Relaxed structures: C2/m Nb2Se(100) on Fm-3m BaS(100)

4 cells of Nb2Se(100) on 6 of BaS(100), with [001] along [011]; the film is strained by −1.1% and −3.0% in the plane and +1.9% along its normal. The learned potential PET-MAD placed the film on the substrate, for up to three pairs of terminations. DFT then relaxed up to 6 Å on each side of the interface, with the rest of the substrate held and the rest of the film rigid, and the same atoms of each slab alone.

The interface (36 Ba, 64 Nb, 36 S and 32 Se atoms), relaxed in r2SCAN+rVV10:
168
Lattice="9.034 0 0 0 13.551 0 0 0 44.8" pbc="T T F"
S 0.002 0.002 6.908
S 4.519 0.002 6.908
Ba 2.262 2.259 6.902
Ba 6.779 2.259 6.902
S 0.002 4.519 6.908
S 4.519 4.519 6.908
Ba 2.262 6.776 6.902
Ba 6.779 6.776 6.902
S 0.002 9.036 6.908
S 4.519 9.036 6.908
Ba 2.262 11.293 6.902
Ba 6.779 11.293 6.902
Ba 0.004 0.004 10.042
Ba 4.521 0.004 10.042
S 2.26 2.264 10.034
S 6.777 2.264 10.034
Ba 0.004 4.521 10.042
Ba 4.521 4.521 10.042
S 2.26 6.781 10.034
S 6.777 6.781 10.034
Ba 0.004 9.038 10.042
Ba 4.521 9.038 10.042
S 2.26 11.298 10.034
S 6.777 11.298 10.034
S 0 0 13.251
S 4.517 0 13.251
Ba 2.259 2.259 13.251
Ba 6.775 2.259 13.251
S 0 4.517 13.251
S 4.517 4.517 13.251
Ba 2.259 6.776 13.251
Ba 6.775 6.776 13.251
S 0 9.034 13.251
S 4.517 9.034 13.251
Ba 2.259 11.293 13.251
Ba 6.775 11.293 13.251
Ba 0 0 16.445
Ba 4.517 0 16.445
S 2.259 2.259 16.445
S 6.775 2.259 16.445
Ba 0 4.517 16.445
Ba 4.517 4.517 16.445
S 2.259 6.776 16.445
S 6.775 6.776 16.445
Ba 0 9.034 16.445
Ba 4.517 9.034 16.445
S 2.259 11.293 16.445
S 6.775 11.293 16.445
Ba 2.247 6.773 19.538
Ba 6.784 2.259 19.601
Ba 6.784 11.285 19.601
S 0.011 13.548 19.635
S 4.525 13.548 19.575
Ba 2.265 2.234 19.698
S 0.057 4.526 19.656
S 4.473 4.549 19.691
Ba 6.793 6.772 19.654
S 0.057 9.019 19.655
S 4.473 8.995 19.69
Ba 2.265 11.311 19.698
S 6.731 2.275 22.668
S 6.804 6.77 22.72
S 6.731 11.264 22.669
Ba 4.598 13.545 22.724
S 2.29 2.147 22.91
Ba 8.947 4.376 22.853
Ba 4.665 4.481 22.881
Ba 4.665 9.058 22.88
Ba 8.947 9.163 22.852
S 2.291 11.39 22.911
Ba 8.951 13.545 22.854
S 1.603 6.768 23.931
Nb 2.16 1.758 25.545
Nb 2.16 11.777 25.545
Nb 2.198 5.129 25.83
Se 4.292 6.765 25.779
Nb 2.198 8.406 25.829
Se 4.112 13.541 25.832
Se 4.182 3.404 25.856
Se 4.181 10.127 25.856
Nb 0.032 6.771 26.099
Nb 0.112 13.545 26.246
Nb 0.089 3.36 26.263
Nb 0.088 10.18 26.262
Se 7.129 1.675 26.635
Se 7.128 11.875 26.638
Se 7.138 5.069 26.651
Se 7.137 8.48 26.652
Nb 4.765 1.676 27.792
Nb 4.804 5.069 27.829
Nb 4.804 8.455 27.828
Nb 4.764 11.848 27.791
Nb 2.551 6.763 28.149
Nb 2.525 13.539 28.117
Nb 2.539 3.365 28.166
Nb 2.539 10.16 28.166
Nb 0.354 1.692 28.416
Nb 0.343 5.093 28.414
Nb 0.344 8.464 28.414
Nb 0.354 11.861 28.415
Nb 7.087 0.003 28.741
Nb 7.091 3.382 28.732
Nb 7.099 6.779 28.725
Nb 7.091 10.175 28.733
Se 4.754 3.353 29.85
Se 4.754 10.147 29.849
Se 4.74 13.526 29.828
Se 4.758 6.75 29.853
Nb 0.607 0.02 30.641
Nb 2.892 1.65 30.623
Nb 0.607 3.408 30.641
Nb 2.892 5.038 30.623
Nb 0.607 6.796 30.641
Nb 2.892 8.426 30.623
Nb 0.607 10.184 30.641
Nb 2.892 11.813 30.623
Se 7.654 1.713 30.778
Se 7.654 5.101 30.778
Se 7.654 8.489 30.778
Se 7.654 11.876 30.778
Se 4.558 1.655 32.892
Se 4.558 5.042 32.892
Se 4.558 8.43 32.892
Se 4.558 11.818 32.892
Nb 2.573 3.345 33.034
Nb 2.573 6.733 33.034
Nb 2.573 10.12 33.034
Nb 2.573 13.508 33.034
Nb 0.285 1.714 33.057
Nb 0.285 5.102 33.057
Nb 0.285 8.49 33.057
Nb 0.285 11.877 33.057
Se 7.463 0.001 33.855
Se 7.463 3.389 33.855
Se 7.463 6.776 33.855
Se 7.463 10.164 33.855
Nb 5.122 3.356 34.915
Nb 5.122 6.744 34.915
Nb 5.122 10.132 34.915
Nb 5.122 13.52 34.915
Nb 2.84 1.668 35.215
Nb 2.84 5.056 35.215
Nb 2.84 8.443 35.215
Nb 2.84 11.831 35.215
Nb 0.6 3.381 35.526
Nb 0.6 6.768 35.526
Nb 0.6 10.156 35.526
Nb 0.6 13.544 35.526
Nb 7.391 1.685 35.889
Nb 7.391 5.072 35.889
Nb 7.391 8.46 35.889
Nb 7.391 11.848 35.889
Se 5.06 1.666 37.029
Se 5.06 5.053 37.029
Se 5.06 8.441 37.029
Se 5.06 11.829 37.029
Nb 3.117 3.362 37.428
Nb 3.117 6.75 37.428
Nb 3.117 10.137 37.428
Nb 3.117 13.525 37.428
Nb 0.955 1.676 37.795
Nb 0.955 5.064 37.795
Nb 0.955 8.452 37.795
Nb 0.955 11.839 37.795
Se 7.982 3.373 37.911
Se 7.982 6.761 37.911
Se 7.982 10.149 37.911
Se 7.982 13.536 37.911

The strained slab of C2/m Nb2Se(100) alone (64 Nb and 32 Se atoms), relaxed in r2SCAN+rVV10:
96
Lattice="9.034 0 0 0 13.551 0 0 0 25.6" pbc="T T F"
Se 4.23 3.379 6.745
Se 4.23 6.766 6.745
Se 4.23 10.154 6.745
Se 4.23 13.542 6.745
Nb 2.227 1.687 6.851
Nb 2.227 5.074 6.851
Nb 2.227 8.462 6.851
Nb 2.227 11.85 6.851
Nb 0.1 3.384 7.156
Nb 0.1 6.772 7.156
Nb 0.1 10.159 7.156
Nb 0.1 13.547 7.156
Se 7.164 1.694 7.591
Se 7.164 5.082 7.591
Se 7.164 8.47 7.591
Se 7.164 11.858 7.591
Nb 4.839 1.68 8.773
Nb 4.839 5.068 8.773
Nb 4.839 8.456 8.773
Nb 4.839 11.844 8.773
Nb 2.557 3.374 9.108
Nb 2.557 6.762 9.108
Nb 2.557 10.15 9.108
Nb 2.557 13.538 9.108
Nb 0.354 1.697 9.379
Nb 0.354 5.085 9.379
Nb 0.354 8.472 9.379
Nb 0.354 11.86 9.379
Nb 7.099 0.004 9.677
Nb 7.099 3.391 9.677
Nb 7.099 6.779 9.677
Nb 7.099 10.167 9.677
Se 4.763 3.364 10.801
Se 4.764 6.751 10.801
Se 4.763 10.139 10.801
Se 4.763 13.527 10.801
Nb 0.607 0.02 11.603
Nb 2.892 1.65 11.585
Nb 0.607 3.408 11.603
Nb 2.892 5.038 11.585
Nb 0.607 6.796 11.603
Nb 2.892 8.425 11.585
Nb 0.607 10.184 11.603
Nb 2.892 11.813 11.585
Se 7.655 1.713 11.74
Se 7.655 5.101 11.74
Se 7.655 8.488 11.74
Se 7.655 11.876 11.74
Se 4.559 1.654 13.854
Se 4.559 5.042 13.854
Se 4.559 8.43 13.854
Se 4.559 11.818 13.854
Nb 0.286 1.714 14.019
Nb 2.573 3.345 13.996
Nb 0.286 5.102 14.019
Nb 2.573 6.733 13.996
Nb 0.286 8.489 14.019
Nb 2.573 10.12 13.996
Nb 0.286 11.877 14.019
Nb 2.573 13.508 13.996
Se 7.463 0.001 14.817
Se 7.463 3.388 14.817
Se 7.463 6.776 14.817
Se 7.463 10.164 14.817
Nb 5.122 3.356 15.877
Nb 5.122 6.744 15.877
Nb 5.122 10.132 15.877
Nb 5.122 13.52 15.877
Nb 2.84 1.668 16.177
Nb 2.84 5.055 16.177
Nb 2.84 8.443 16.177
Nb 2.84 11.831 16.177
Nb 0.601 3.38 16.488
Nb 0.601 6.768 16.488
Nb 0.601 10.156 16.488
Nb 0.601 13.544 16.488
Nb 7.392 1.684 16.851
Nb 7.392 5.072 16.851
Nb 7.392 8.46 16.851
Nb 7.392 11.848 16.851
Se 5.06 1.666 17.991
Se 5.06 5.053 17.991
Se 5.06 8.441 17.991
Se 5.06 11.829 17.991
Nb 3.117 3.362 18.39
Nb 3.117 6.75 18.39
Nb 3.117 10.137 18.39
Nb 3.117 13.525 18.39
Nb 0.956 1.676 18.757
Nb 0.956 5.064 18.757
Nb 0.956 8.451 18.757
Nb 0.956 11.839 18.757
Se 7.983 3.373 18.872
Se 7.983 6.761 18.872
Se 7.983 10.148 18.872
Se 7.983 13.536 18.872
